Relaxed point defects in NFSr2 (R-3m)

Each is one defect in a periodic cell, named by the atoms that it adds and removes. Nearby atoms may have rearranged, and its site needn't be the most stable one. Unless it was free, the lattice is the bulk crystal's, which may come from another functional.

F in place of one Sr atom (F13N12Sr23, charge -3), loosely relaxed in r2SCAN:
48
Lattice="-7.5447 2.178 -6.1148 -1.8862 -7.6229 -6.1148 -9.4309 1.089 6.1148" pbc="T T T"
F -9.484 -5.438 -9.516
F -9.374 -2.699 -9.109
Sr -5.734 -5.43 -7.389
Sr -11.266 -2.272 -7.427
Sr -7.573 -2.255 -7.377
N -15.134 -4.345 -6.139
N -9.423 -1.084 -6.035
N -11.49 -4.249 -5.88
N -7.346 -4.247 -5.829
Sr -7.603 -6.496 -4.774
Sr -9.427 -3.333 -4.773
Sr -11.375 -0.04 -4.762
Sr -3.718 -6.589 -4.704
Sr -17.11 -3.342 -4.704
Sr -13.29 -3.246 -4.674
Sr -7.562 0.097 -4.672
Sr -5.554 -3.202 -4.626
F -9.39 -5.42 -3.1
F -5.5 -5.497 -2.991
F -13.269 -5.413 -3.021
F -15.186 -2.234 -2.962
F -11.435 -2.159 -3.001
F -3.714 -2.142 -3.023
F -7.514 -2.038 -2.995
F -9.916 0.791 -3.014
F -5.181 0.849 -3.017
F -13.239 0.97 -3.014
Sr -7.573 -4.372 -1.362
Sr -11.359 -4.346 -1.412
Sr -1.918 -1.112 -1.38
Sr -15.083 2.144 -1.41
Sr -13.167 -1.059 -1.327
Sr -9.335 -1.009 -1.345
Sr -5.724 -1.016 -1.324
Sr -11.195 2.206 -1.342
N -9.455 -3.318 -0.027
N -5.707 -3.297 -0.034
N -13.158 -3.245 0.026
N -15.06 0.031 0.022
N -11.253 0.029 0.007
N -3.782 -0.006 0.065
N -7.533 -0.209 0.231
Sr -11.248 -2.135 1.35
Sr -13.138 1.124 1.339
Sr -9.339 1.132 1.322
Sr -7.573 -2.272 1.435
F -9.431 -1.134 3.094
N -9.438 1.075 5.876

F in place of one Sr atom (F13N12Sr23, charge -2, atomic moments summing to 0.7 μB), loosely relaxed in r2SCAN:
48
Lattice="-7.5447 2.178 -6.1148 -1.8862 -7.6229 -6.1148 -9.4309 1.089 6.1148" pbc="T T T"
F -8.985 -2.866 -9.265
F -11.141 -4.434 -8.541
Sr -11.235 -2.293 -7.476
Sr -5.761 -5.435 -7.428
Sr -7.504 -2.239 -7.392
N -15.054 -4.364 -6.085
N -13.199 -1.166 -6.107
N -9.401 -1.144 -6.09
N -7.526 2.14 -6.109
N -7.388 -4.24 -5.888
N -11.419 -4.269 -5.703
Sr -3.785 -6.562 -4.762
Sr -7.611 -6.483 -4.792
Sr -11.338 -0.047 -4.762
Sr -17.029 -3.293 -4.684
Sr -13.266 -3.258 -4.655
Sr -9.314 -3.266 -4.657
Sr -7.541 0.019 -4.673
Sr -5.563 -3.256 -4.643
F -9.592 0.57 -3.173
F -5.929 -5.363 -3.07
F -5.436 0.946 -3.107
F -13.247 -5.468 -2.97
F -9.412 -5.494 -3.029
F -15.054 -2.256 -2.995
F -11.376 -2.196 -2.997
F -3.681 -2.226 -3.001
F -7.506 -2.115 -3.001
F -13.129 1.029 -2.974
Sr -11.314 -4.365 -1.367
Sr -11.174 2.175 -1.388
Sr -7.529 -4.396 -1.347
Sr -13.145 -1.072 -1.324
Sr -9.343 -1.07 -1.322
Sr -5.718 -1.053 -1.302
Sr -1.887 -1.139 -1.346
Sr -15.043 2.145 -1.337
N -13.166 -3.261 0.008
N -9.434 -3.335 -0.018
N -15.015 0.024 0.042
N -11.234 0.03 0.019
N -3.795 -0.018 0.003
N -7.542 -0.241 0.236
Sr -7.543 -2.291 1.448
Sr -11.259 -2.175 1.359
Sr -9.323 1.005 1.408
Sr -13.13 1.108 1.393
F -9.409 -1.03 3.116

N in place of one F atom (F11N13Sr24, charge -2), relaxed in r2SCAN:
48
Lattice="-7.5447 2.178 -6.1148 -1.8862 -7.6229 -6.1148 -9.4309 1.089 6.1148" pbc="T T T"
N -9.435 -5.448 -12.146
F -9.435 -3.26 -9.176
Sr -5.65 -5.462 -7.483
Sr -9.433 -5.448 -7.511
Sr -11.309 -2.167 -7.482
Sr -7.554 -2.163 -7.486
N -7.537 -4.352 -6.204
N -11.337 -4.345 -6.194
N -3.806 -4.347 -6.096
N -13.167 -1.072 -6.097
N -9.417 -1.055 -6.139
N -5.668 -1.127 -6.095
N -15.065 -4.369 -6.043
Sr -3.779 -6.517 -4.75
Sr -13.191 -3.261 -4.761
Sr -5.686 -3.286 -4.753
Sr -7.531 -0.015 -4.751
Sr -7.636 -6.487 -4.69
Sr -9.436 -3.374 -4.686
Sr -16.967 -3.265 -4.726
Sr -11.295 0.011 -4.749
F -13.265 -5.458 -3.058
N -9.428 -5.446 -3.06
F -5.595 -5.433 -3.062
F -15.057 -2.161 -3.079
F -3.767 -2.179 -3.061
F -11.345 -2.126 -3.061
F -7.5 -2.13 -3.062
F -13.168 1.034 -3.062
F -5.646 1.081 -3.061
F -9.46 1.069 -3.041
Sr -11.22 -4.404 -1.434
Sr -7.628 -4.405 -1.437
Sr -13.222 -1.101 -1.372
Sr -9.439 -1.094 -1.362
Sr -5.645 -1.093 -1.366
Sr -1.851 -1.076 -1.37
Sr -11.324 2.168 -1.361
Sr -15.082 2.283 -1.434
N -7.545 -0.026 -0.08
N -11.346 -0.021 -0.025
N -3.731 -0.012 -0.028
N -9.429 -3.242 0.072
Sr -11.327 -2.176 1.361
Sr -7.531 -2.176 1.352
Sr -13.204 1.076 1.359
Sr -9.344 1.139 1.432
F -9.467 -1.143 3.053

N in place of one Sr atom (F12N13Sr23, charge +1), loosely relaxed in r2SCAN:
48
Lattice="-7.5447 2.178 -6.1148 -1.8862 -7.6229 -6.1148 -9.4309 1.089 6.1148" pbc="T T T"
F -9.341 -2.972 -9.427
Sr -5.668 -5.516 -7.593
Sr -11.188 -2.181 -7.545
Sr -7.735 -2.191 -7.47
N -9.566 -4.143 -6.651
N -14.98 -4.417 -6.163
N -13.128 -1.233 -6.152
N -8.393 -4.4 -6.075
N -3.898 -4.353 -6.146
N -5.719 -1.196 -6.144
N -7.542 2.167 -6.119
N -10.737 -4.349 -6.036
N -9.439 -1.062 -6.008
Sr -7.698 -6.565 -4.791
Sr -13.178 -3.306 -4.782
Sr -11.391 0.08 -4.774
Sr -3.775 -6.507 -4.713
Sr -17.002 -3.275 -4.745
Sr -5.561 -3.205 -4.688
Sr -7.511 0.094 -4.682
Sr -9.457 -2.918 -4.348
F -9.629 0.964 -3.153
F -5.44 0.952 -3.168
F -5.578 -5.431 -3.062
F -15.019 -2.342 -3.112
F -3.779 -2.271 -3.094
F -11.471 -2.241 -3.071
F -7.451 -2.159 -3.061
F -9.445 -5.563 -2.979
F -13.259 -5.44 -3.037
F -13.126 1.121 -3.01
Sr -11.274 2.112 -1.496
Sr -11.321 -4.382 -1.379
Sr -7.51 -4.426 -1.393
Sr -13.227 -1.117 -1.409
Sr -1.875 -1.072 -1.355
Sr -5.714 -1.047 -1.361
Sr -15.093 2.142 -1.384
Sr -9.305 -0.973 -1.334
N -9.429 -3.303 -0.102
N -11.226 0.09 -0.048
N -3.823 0.082 -0.034
N -7.521 -0.267 0.24
Sr -11.269 -2.137 1.271
Sr -13.144 1.08 1.333
Sr -7.54 -2.367 1.404
Sr -9.274 1.019 1.373
F -9.514 -1.141 3.097

N in place of one Sr atom (F12N13Sr23, charge +3), relaxed in r2SCAN:
48
Lattice="-7.5447 2.178 -6.1148 -1.8862 -7.6229 -6.1148 -9.4309 1.089 6.1148" pbc="T T T"
F -9.432 -2.988 -9.295
Sr -11.221 -2.204 -7.551
Sr -5.787 -5.515 -7.509
Sr -7.659 -2.221 -7.523
N -9.417 -5.466 -6.339
N -10.606 -4.786 -6.307
N -8.229 -4.784 -6.302
N -14.956 -4.362 -6.139
N -3.904 -4.358 -6.15
N -9.45 -1.159 -6.133
N -5.724 -1.192 -6.146
Sr -11.333 -0.011 -4.781
Sr -3.739 -6.538 -4.717
Sr -17.031 -3.286 -4.724
Sr -13.349 -3.193 -4.668
Sr -7.537 0.031 -4.719
Sr -7.439 -6.582 -4.615
Sr -9.418 -3.174 -4.643
Sr -5.511 -3.173 -4.646
F -9.665 0.963 -3.178
F -5.424 0.95 -3.184
F -9.436 -5.457 -3.115
F -13.156 -5.402 -3.124
F -5.65 -5.429 -3.103
F -11.297 -2.257 -3.142
F -15.111 -2.163 -3.135
F -7.54 -2.198 -3.119
F -13.249 1.138 -3.118
F -3.829 -2.215 -3.01
Sr -7.544 -4.353 -1.39
Sr -11.332 -4.333 -1.382
Sr -13.247 -1.103 -1.398
Sr -1.871 -1.077 -1.353
Sr -9.428 -0.952 -1.444
Sr -5.64 -0.978 -1.425
Sr -11.183 2.121 -1.428
Sr -15.075 2.167 -1.373
N -7.53 0.78 -0.17
N -11.294 -6.517 -0.022
N -5.684 -3.278 0.003
N -9.374 -3.144 -0.03
N -11.248 0.04 -0.038
N -3.832 0.02 -0.014
Sr -11.301 -2.166 1.304
Sr -13.179 1.108 1.31
Sr -7.559 -2.305 1.428
Sr -9.51 1.037 1.483
F -9.369 -1.087 3.003

N in place of one Sr atom (F12N13Sr23, charge -1, atomic moments summing to 1.3 μB), loosely relaxed in r2SCAN:
48
Lattice="-7.5447 2.178 -6.1148 -1.8862 -7.6229 -6.1148 -9.4309 1.089 6.1148" pbc="T T T"
F -9.282 -3.01 -9.345
Sr -11.259 -1.964 -7.67
Sr -7.563 -2.294 -7.487
Sr -5.723 -5.437 -7.438
N -10.944 -4.294 -6.918
N -15.028 -4.371 -6.181
N -13.164 -1.177 -6.195
N -9.414 -1.109 -6.151
N -7.344 -4.253 -5.915
N -11.417 -4.519 -5.745
Sr -7.602 -6.491 -4.821
Sr -17.012 -3.31 -4.757
Sr -9.327 -3.301 -4.846
Sr -11.328 -0.027 -4.789
Sr -3.751 -6.545 -4.697
Sr -13.309 -3.229 -4.718
Sr -5.554 -3.226 -4.713
Sr -7.52 -0.011 -4.75
F -9.62 0.888 -3.199
F -5.407 0.949 -3.167
F -13.163 -5.483 -3.072
F -9.407 -5.473 -3.111
F -5.597 -5.453 -3.071
F -15.08 -2.283 -3.052
F -11.37 -2.226 -3.099
F -7.533 -2.115 -3.078
F -3.643 -2.111 -3.1
F -13.104 1.022 -3.016
Sr -11.268 2.102 -1.47
Sr -11.302 -4.371 -1.419
Sr -7.522 -4.398 -1.449
Sr -13.151 -1.118 -1.394
Sr -1.862 -1.052 -1.374
Sr -9.315 -1.039 -1.416
Sr -5.718 -0.971 -1.359
Sr -15.061 2.14 -1.407
N -9.389 -3.329 -0.074
N -15.032 0.013 -0.055
N -11.238 -0.004 -0.066
N -13.142 -3.291 -0.02
N -3.76 -0.01 -0.005
N -16.954 3.241 -0.015
N -7.525 -0.254 0.196
Sr -11.241 -2.205 1.281
Sr -13.129 1.094 1.323
Sr -7.52 -2.316 1.385
Sr -9.349 0.858 1.412
F -9.42 -1.132 3.07

N in place of one Sr atom (F12N13Sr23, charge -3), loosely relaxed in r2SCAN:
48
Lattice="-7.5447 2.178 -6.1148 -1.8862 -7.6229 -6.1148 -9.4309 1.089 6.1148" pbc="T T T"
F -9.241 -2.992 -9.371
Sr -11.267 -2.311 -7.501
Sr -7.56 -2.346 -7.46
Sr -5.687 -5.461 -7.438
N -10.743 -4.674 -6.725
N -15.159 -4.332 -6.175
N -9.384 -1.141 -6.139
N -7.247 -4.285 -5.895
N -11.704 -4.128 -5.859
Sr -9.437 -3.444 -4.946
Sr -7.582 -6.517 -4.847
Sr -17.022 -3.308 -4.771
Sr -11.318 -0.091 -4.801
Sr -7.52 -0.031 -4.76
Sr -3.731 -6.58 -4.707
Sr -13.346 -3.196 -4.666
Sr -5.515 -3.221 -4.681
F -9.584 0.848 -3.269
F -9.406 -5.492 -3.156
F -5.39 0.952 -3.176
F -3.633 -2.172 -3.072
F -7.438 -2.057 -3.053
F -13.322 -5.494 -2.977
F -5.55 -5.471 -3.036
F -15.202 -2.271 -3.006
F -11.362 -2.104 -3.007
F -13.178 1.005 -3.045
Sr -11.335 -4.36 -1.451
Sr -7.515 -4.371 -1.428
Sr -13.127 -1.067 -1.382
Sr -5.678 -1.059 -1.364
Sr -1.876 -1.124 -1.398
Sr -9.304 -1.011 -1.421
Sr -15.069 2.129 -1.421
Sr -11.161 2.215 -1.428
N -9.434 -3.332 -0.115
N -5.694 -3.268 -0.058
N -11.241 0.02 -0.081
N -13.112 -3.272 -0.019
N -15.032 0.008 -0.038
N -3.733 -0.023 0.022
N -7.471 -0.279 0.155
Sr -9.257 1.17 1.118
Sr -11.201 -2.143 1.301
Sr -13.106 1.15 1.298
Sr -7.54 -2.275 1.377
F -9.427 -1.105 3.066
N -9.435 1.062 6.078

N in place of one Sr atom (F12N13Sr23, charge +2, atomic moments summing to 0.6 μB), loosely relaxed in r2SCAN:
48
Lattice="-7.5447 2.178 -6.1148 -1.8862 -7.6229 -6.1148 -9.4309 1.089 6.1148" pbc="T T T"
F -9.396 -2.959 -9.263
Sr -5.686 -5.512 -7.55
Sr -11.258 -2.092 -7.56
Sr -7.631 -2.062 -7.539
N -9.419 -4.73 -6.614
N -10.621 -4.473 -6.281
N -8.229 -4.445 -6.272
N -14.98 -4.386 -6.146
N -3.896 -4.331 -6.122
N -13.147 -1.225 -6.118
N -5.706 -1.164 -6.14
N -9.431 -1.11 -6.077
Sr -11.369 0.052 -4.764
Sr -7.642 -6.614 -4.739
Sr -3.809 -6.511 -4.709
Sr -17.046 -3.275 -4.704
Sr -13.323 -3.232 -4.681
Sr -5.535 -3.173 -4.662
Sr -7.52 0.107 -4.672
Sr -9.448 -2.975 -4.493
F -9.446 -5.375 -3.155
F -9.637 0.941 -3.156
F -5.597 -5.415 -3.052
F -15.08 -2.299 -3.063
F -11.381 -2.25 -3.088
F -3.802 -2.255 -3.062
F -7.53 -2.165 -3.085
F -5.446 0.939 -3.147
F -13.262 -5.4 -3.04
F -13.106 1.157 -3.017
Sr -11.279 2.106 -1.485
Sr -11.339 -4.357 -1.367
Sr -7.529 -4.392 -1.382
Sr -13.207 -1.094 -1.386
Sr -5.743 -1.023 -1.359
Sr -1.889 -1.032 -1.354
Sr -15.078 2.175 -1.355
Sr -9.322 -1.002 -1.331
N -9.451 -3.317 -0.038
N -0.006 0 -0.005
N -11.241 0.076 -0.032
N -3.843 0.061 -0.018
N -7.515 -0.234 0.271
Sr -11.268 -2.152 1.315
Sr -13.151 1.11 1.347
Sr -7.579 -2.329 1.418
Sr -9.31 0.977 1.363
F -9.492 -1.085 3.11

N in place of one Sr atom (F12N13Sr23, charge +4, atomic moments summing to 0.7 μB), loosely relaxed in r2SCAN:
48
Lattice="-7.5447 2.178 -6.1148 -1.8862 -7.6229 -6.1148 -9.4309 1.089 6.1148" pbc="T T T"
F -9.426 -2.984 -9.298
Sr -11.208 -2.214 -7.56
Sr -5.767 -5.527 -7.519
Sr -7.665 -2.225 -7.524
N -9.417 -5.446 -6.375
N -10.589 -4.773 -6.337
N -8.249 -4.772 -6.33
N -14.946 -4.363 -6.139
N -3.904 -4.358 -6.146
N -9.453 -1.158 -6.128
N -5.728 -1.196 -6.145
N -13.234 -1.103 -6.109
Sr -11.332 -0.014 -4.766
Sr -3.735 -6.541 -4.707
Sr -17.042 -3.297 -4.703
Sr -13.339 -3.216 -4.653
Sr -7.538 0.033 -4.703
Sr -7.434 -6.58 -4.608
Sr -9.416 -3.15 -4.618
Sr -5.512 -3.178 -4.631
F -9.673 0.956 -3.19
F -5.413 0.952 -3.188
F -13.147 -5.397 -3.125
F -9.434 -5.448 -3.126
F -5.671 -5.432 -3.113
F -11.287 -2.254 -3.131
F -15.095 -2.18 -3.133
F -7.547 -2.204 -3.117
F -13.246 1.151 -3.126
F -3.839 -2.22 -2.997
Sr -9.435 -0.947 -1.454
Sr -7.551 -4.362 -1.395
Sr -11.329 -4.347 -1.37
Sr -13.248 -1.11 -1.391
Sr -5.636 -0.97 -1.446
Sr -11.197 2.107 -1.449
Sr -15.084 2.166 -1.375
Sr -1.875 -1.077 -1.35
N -7.533 0.823 -0.215
N -11.292 -6.524 -0.016
N -9.361 -3.135 -0.028
N -11.24 0.044 -0.024
N -3.844 0.015 -0.007
Sr -11.296 -2.17 1.312
Sr -13.181 1.102 1.315
Sr -7.571 -2.315 1.462
Sr -9.516 1.036 1.495
F -9.369 -1.072 2.995

N in place of one Sr atom (F12N13Sr23, charge -2, atomic moments summing to 0.6 μB), loosely relaxed in r2SCAN:
48
Lattice="-7.5447 2.178 -6.1148 -1.8862 -7.6229 -6.1148 -9.4309 1.089 6.1148" pbc="T T T"
F -9.309 -3.058 -9.331
Sr -11.273 -1.927 -7.707
Sr -5.709 -5.442 -7.486
Sr -7.566 -2.26 -7.496
N -11.337 -3.858 -6.493
N -15.02 -4.369 -6.175
N -9.377 -1.031 -6.171
N -7.358 -4.252 -5.981
N -11.418 -4.812 -5.606
Sr -9.445 -3.354 -4.933
Sr -7.627 -6.465 -4.846
Sr -16.978 -3.323 -4.782
Sr -13.211 -3.237 -4.797
Sr -11.307 -0.002 -4.797
Sr -7.5 -0.021 -4.777
Sr -3.755 -6.542 -4.728
Sr -5.583 -3.23 -4.74
F -5.618 -5.411 -3.158
F -9.599 0.954 -3.17
F -5.405 0.972 -3.197
F -15.042 -2.298 -3.107
F -11.338 -2.192 -3.14
F -7.481 -2.072 -3.07
F -3.646 -2.053 -3.132
F -9.294 -5.552 -3.029
F -13.264 -5.507 -3.008
F -13.132 0.978 -3.031
Sr -11.292 -4.392 -1.461
Sr -7.489 -4.408 -1.461
Sr -13.136 -1.106 -1.406
Sr -9.316 -1.058 -1.403
Sr -5.72 -0.966 -1.369
Sr -1.866 -1.048 -1.376
Sr -15.003 2.127 -1.412
Sr -11.122 2.135 -1.365
N -9.389 -3.352 -0.1
N -5.63 -3.246 -0.108
N -11.257 -0.109 -0.05
N -15.02 0.002 -0.056
N -13.148 -3.312 -0.049
N -3.756 0.014 -0.005
N -7.535 -0.255 0.185
Sr -11.245 -2.259 1.265
Sr -13.1 1.09 1.313
Sr -7.489 -2.328 1.363
Sr -9.371 0.754 1.5
F -9.41 -1.245 3.091
N -9.387 1.075 6.068

Sr in place of one F atom (F11N12Sr25, charge +1), loosely relaxed in r2SCAN:
48
Lattice="-7.5447 2.178 -6.1148 -1.8862 -7.6229 -6.1148 -9.4309 1.089 6.1148" pbc="T T T"
N -9.467 -5.399 -11.975
F -9.425 -3.195 -9.177
Sr -5.565 -5.357 -7.603
Sr -11.259 -2.119 -7.576
Sr -9.433 -5.419 -7.503
Sr -7.533 -2.084 -7.475
N -11.351 -4.313 -6.267
N -7.519 -4.284 -6.256
N -3.81 -4.326 -6.088
N -9.406 -1.049 -6.098
N -5.662 -1.041 -6.048
N -15.034 -4.251 -5.889
Sr -7.251 -6.248 -4.919
Sr -13.069 -3.219 -4.766
Sr -9.425 -3.238 -4.804
Sr -11.3 0.029 -4.796
Sr -3.79 -6.478 -4.691
Sr -5.646 -3.172 -4.739
Sr -7.638 -0.016 -4.592
Sr -17.047 -3.206 -4.542
F -13.227 -5.399 -3.08
F -5.631 -5.41 -3.083
F -11.313 -2.094 -3.069
F -3.759 -2.136 -3.083
F -13.024 0.934 -3.081
F -15.041 -2.119 -3.033
F -7.586 -2.119 -3.039
F -9.489 1.051 -3.004
F -5.705 1.081 -3.015
Sr -7.574 -4.464 -1.471
Sr -5.653 -1.062 -1.374
Sr -13.209 -1.043 -1.355
Sr -11.411 2.223 -1.444
Sr -11.339 -4.365 -1.326
Sr -9.45 -1.088 -1.341
Sr -1.837 -1.034 -1.323
Sr -15.099 2.353 -0.84
N -9.478 -3.31 -0.055
N -5.607 -3.286 -0.149
N -3.746 0.047 -0.086
N -11.363 0.047 -0.025
N -7.541 -0.015 0.144
Sr -7.511 -2.728 1.138
Sr -9.701 1.335 1.23
Sr -11.332 -2.133 1.354
Sr -13.191 1.081 1.49
Sr -7.531 -0.205 2.429
F -9.633 -1.137 3.07

Sr in place of one F atom (F11N12Sr25, charge +3), relaxed in r2SCAN:
48
Lattice="-7.5447 2.178 -6.1148 -1.8862 -7.6229 -6.1148 -9.4309 1.089 6.1148" pbc="T T T"
F -9.355 -3.301 -9.213
Sr -5.796 -5.413 -7.452
Sr -7.585 -2.317 -7.452
Sr -11.177 -2.171 -7.509
Sr -9.476 -5.474 -7.404
N -15.185 -4.286 -6.41
N -11.353 -4.341 -6.076
N -3.852 -4.317 -6.055
N -5.664 -1.176 -6.053
N -9.369 -1.076 -6.101
N -7.611 -4.395 -5.985
Sr -13.231 -3.251 -4.817
Sr -7.475 -6.619 -4.737
Sr -3.744 -6.531 -4.747
Sr -16.974 -3.264 -4.724
Sr -5.666 -3.273 -4.689
Sr -9.466 -3.169 -4.729
Sr -11.28 0.022 -4.719
Sr -7.532 0.023 -4.748
F -5.464 -5.433 -3.056
F -13.431 -5.329 -3.119
F -15.163 -2.219 -3.1
F -11.474 -2.136 -3.096
F -3.69 -2.13 -3.08
F -7.43 -2.015 -3.053
F -13.251 0.934 -3.097
F -9.36 1.131 -3.092
F -5.646 1.17 -3.099
Sr -9.389 -5.427 -1.587
Sr -11.859 -4.127 -1.489
Sr -6.991 -4.036 -1.529
Sr -9.412 -1.093 -1.451
Sr -15.166 1.591 -1.49
Sr -13.197 -1.086 -1.362
Sr -1.901 -1.101 -1.415
Sr -5.582 -0.968 -1.387
Sr -11.311 2.196 -1.446
N -11.202 -6.467 -0.306
N -9.417 -3.387 -0.301
N -5.524 -3.191 -0.01
N -11.329 -0.011 -0.029
N -7.557 -0.04 0.041
N -3.724 0.045 0.014
Sr -11.312 -2.193 1.34
Sr -7.542 -2.214 1.296
Sr -9.535 1.035 1.316
Sr -13.209 1.104 1.336
F -9.443 -1.347 2.99

Sr in place of one F atom (F11N12Sr25, charge -1, atomic moments summing to 0.8 μB), relaxed in r2SCAN:
48
Lattice="-7.5447 2.178 -6.1148 -1.8862 -7.6229 -6.1148 -9.4309 1.089 6.1148" pbc="T T T"
F -9.436 -3.282 -9.183
Sr -9.462 -5.483 -7.518
Sr -5.677 -5.449 -7.528
Sr -11.284 -2.175 -7.519
Sr -7.54 -2.223 -7.527
N -11.325 -4.374 -6.153
N -7.6 -4.407 -6.224
N -9.383 -1.051 -6.164
N -15.083 -4.391 -6.083
N -3.85 -4.391 -6.072
N -18.795 -4.339 -6.072
N -5.708 -1.168 -6.072
N -13.134 -1.071 -6.106
Sr -7.409 -6.61 -4.883
Sr -9.413 -3.143 -4.882
Sr -11.287 -0.002 -4.772
Sr -3.758 -6.573 -4.722
Sr -16.938 -3.268 -4.732
Sr -13.129 -3.32 -4.691
Sr -5.765 -3.348 -4.695
Sr -7.553 0.002 -4.723
F -13.553 -5.424 -3.092
F -15.06 -2.182 -3.054
F -3.774 -2.202 -3.058
F -11.442 -1.981 -3.058
F -13.086 0.841 -3.061
F -9.453 1.055 -3.083
F -5.657 1.062 -3.069
Sr -9.436 -5.472 -3.037
F -5.298 -5.508 -3.039
F -7.399 -1.865 -3.038
Sr -9.438 -1.2 -1.446
Sr -5.621 -1.093 -1.403
Sr -1.794 -1.058 -1.438
Sr -11.398 2.196 -1.448
Sr -13.243 -1.135 -1.349
Sr -11.459 -4.294 -1.231
Sr -7.405 -4.295 -1.216
Sr -15.089 1.992 -1.23
N -9.44 -3.276 0.034
N -11.391 -0.062 -0.032
N -7.545 -0.027 -0.039
N -3.695 -0.008 -0.049
Sr -9.577 0.984 1.177
Sr -11.359 -2.206 1.4
Sr -7.534 -2.117 1.423
Sr -13.23 1.035 1.401
F -9.57 -1.428 3.023

Sr in place of one F atom (F11N12Sr25, charge -3), relaxed in r2SCAN:
48
Lattice="-7.5447 2.178 -6.1148 -1.8862 -7.6229 -6.1148 -9.4309 1.089 6.1148" pbc="T T T"
N -9.376 -5.414 -12.078
F -9.465 -3.201 -9.175
Sr -9.481 -5.477 -7.552
Sr -5.67 -5.453 -7.52
Sr -11.287 -2.151 -7.515
Sr -7.553 -2.182 -7.516
N -7.599 -4.389 -6.27
N -11.338 -4.347 -6.242
N -3.853 -4.371 -6.104
N -5.706 -1.146 -6.103
N -9.382 -1.029 -6.132
N -15.066 -4.367 -5.994
Sr -7.479 -6.577 -4.87
Sr -9.433 -3.194 -4.874
Sr -11.281 0.022 -4.765
Sr -3.76 -6.525 -4.714
Sr -13.101 -3.304 -4.686
Sr -5.773 -3.332 -4.718
Sr -16.922 -3.235 -4.685
Sr -7.535 0.003 -4.717
F -13.571 -5.496 -3.057
Sr -9.428 -5.444 -3.06
F -5.29 -5.389 -3.064
F -3.768 -2.177 -3.058
F -11.505 -1.871 -3.06
F -7.299 -1.88 -3.058
F -13.017 0.781 -3.058
F -5.62 1.025 -3.061
F -9.486 1.058 -3.081
F -15.033 -2.15 -3.037
Sr -9.451 -1.199 -1.436
Sr -13.238 -1.111 -1.353
Sr -5.615 -1.075 -1.393
Sr -1.767 -1.024 -1.404
Sr -11.418 2.217 -1.435
Sr -11.379 -4.314 -1.252
Sr -7.44 -4.3 -1.226
Sr -15.087 2.107 -1.248
N -7.551 -0.027 -0.127
N -5.587 -3.228 -0.004
N -11.385 -0.037 -0.002
N -3.687 0.013 -0.017
N -9.423 -3.239 0.122
Sr -9.533 1.033 1.222
Sr -11.359 -2.19 1.388
Sr -7.522 -2.067 1.43
Sr -13.229 1.061 1.395
F -9.669 -1.392 3.053

Sr in place of one F atom (F11N12Sr25, charge +2, atomic moments summing to 0.3 μB), loosely relaxed in r2SCAN:
48
Lattice="-7.5447 2.178 -6.1148 -1.8862 -7.6229 -6.1148 -9.4309 1.089 6.1148" pbc="T T T"
F -9.373 -3.286 -9.211
Sr -9.484 -5.475 -7.479
Sr -5.766 -5.433 -7.454
Sr -7.593 -2.287 -7.463
Sr -11.17 -2.159 -7.519
N -15.116 -4.319 -6.262
N -11.353 -4.348 -6.155
N -7.611 -4.392 -6.092
N -3.836 -4.32 -6.092
N -5.671 -1.17 -6.091
N -9.369 -1.071 -6.109
Sr -7.55 -6.57 -4.752
Sr -3.769 -6.537 -4.76
Sr -13.219 -3.255 -4.837
Sr -9.476 -3.257 -4.754
Sr -7.538 0.016 -4.751
Sr -5.669 -3.28 -4.748
Sr -11.272 0.021 -4.736
Sr -16.971 -3.268 -4.555
F -5.465 -5.395 -3.062
F -13.419 -5.333 -3.116
F -15.136 -2.202 -3.099
F -11.477 -2.138 -3.091
F -3.704 -2.139 -3.093
F -7.403 -2.042 -3.075
F -13.259 0.931 -3.105
F -9.386 1.119 -3.093
F -5.638 1.148 -3.086
Sr -7.013 -4.045 -1.575
Sr -11.835 -4.15 -1.535
Sr -9.412 -1.1 -1.451
Sr -15.166 1.626 -1.529
Sr -11.326 2.189 -1.453
Sr -13.21 -1.087 -1.385
Sr -1.905 -1.101 -1.404
Sr -5.576 -0.978 -1.406
Sr -9.393 -5.431 -1.268
N -11.257 -6.499 -0.152
N -9.423 -3.315 -0.153
N -11.333 -0.014 -0.063
N -5.529 -3.194 -0.043
N -7.549 -0.029 -0.034
N -3.734 0.033 0.001
Sr -11.292 -2.171 1.326
Sr -7.55 -2.203 1.268
Sr -13.192 1.104 1.315
Sr -9.481 1.06 1.294
F -9.436 -1.331 3.003

Sr in place of one F atom (F11N12Sr25, charge -2, atomic moments summing to 0.4 μB), relaxed in r2SCAN:
48
Lattice="-7.5447 2.178 -6.1148 -1.8862 -7.6229 -6.1148 -9.4309 1.089 6.1148" pbc="T T T"
F -9.442 -3.254 -9.168
Sr -9.466 -5.467 -7.536
Sr -5.672 -5.445 -7.505
Sr -7.55 -2.192 -7.515
Sr -11.295 -2.15 -7.512
N -11.331 -4.36 -6.198
N -7.602 -4.394 -6.182
N -3.843 -4.361 -6.094
N -18.803 -4.32 -6.051
N -5.707 -1.151 -6.098
N -13.137 -1.054 -6.107
N -9.379 -1.026 -6.137
N -15.073 -4.352 -6.035
Sr -7.472 -6.621 -4.883
Sr -9.445 -3.145 -4.887
Sr -11.287 0.017 -4.763
Sr -3.757 -6.533 -4.73
Sr -13.124 -3.311 -4.682
Sr -5.749 -3.331 -4.703
Sr -16.939 -3.245 -4.699
Sr -7.537 0.014 -4.719
F -13.584 -5.467 -3.062
Sr -9.43 -5.443 -3.062
F -5.275 -5.422 -3.058
F -3.769 -2.178 -3.06
F -11.504 -1.93 -3.067
F -7.307 -1.907 -3.085
F -13.014 0.838 -3.054
F -9.456 1.084 -3.093
F -5.644 1.077 -3.067
F -15.062 -2.17 -3.027
Sr -9.442 -1.204 -1.443
Sr -13.231 -1.105 -1.357
Sr -5.618 -1.087 -1.411
Sr -1.793 -1.024 -1.418
Sr -11.396 2.223 -1.437
Sr -11.388 -4.27 -1.237
Sr -7.446 -4.275 -1.209
Sr -15.072 2.059 -1.235
N -7.552 -0.032 -0.144
N -11.38 -0.035 -0.013
N -3.699 0.006 -0.027
N -9.421 -3.235 0.138
Sr -9.527 1.008 1.203
Sr -11.355 -2.181 1.405
Sr -7.531 -2.063 1.437
Sr -13.222 1.061 1.391
F -9.664 -1.363 3.079
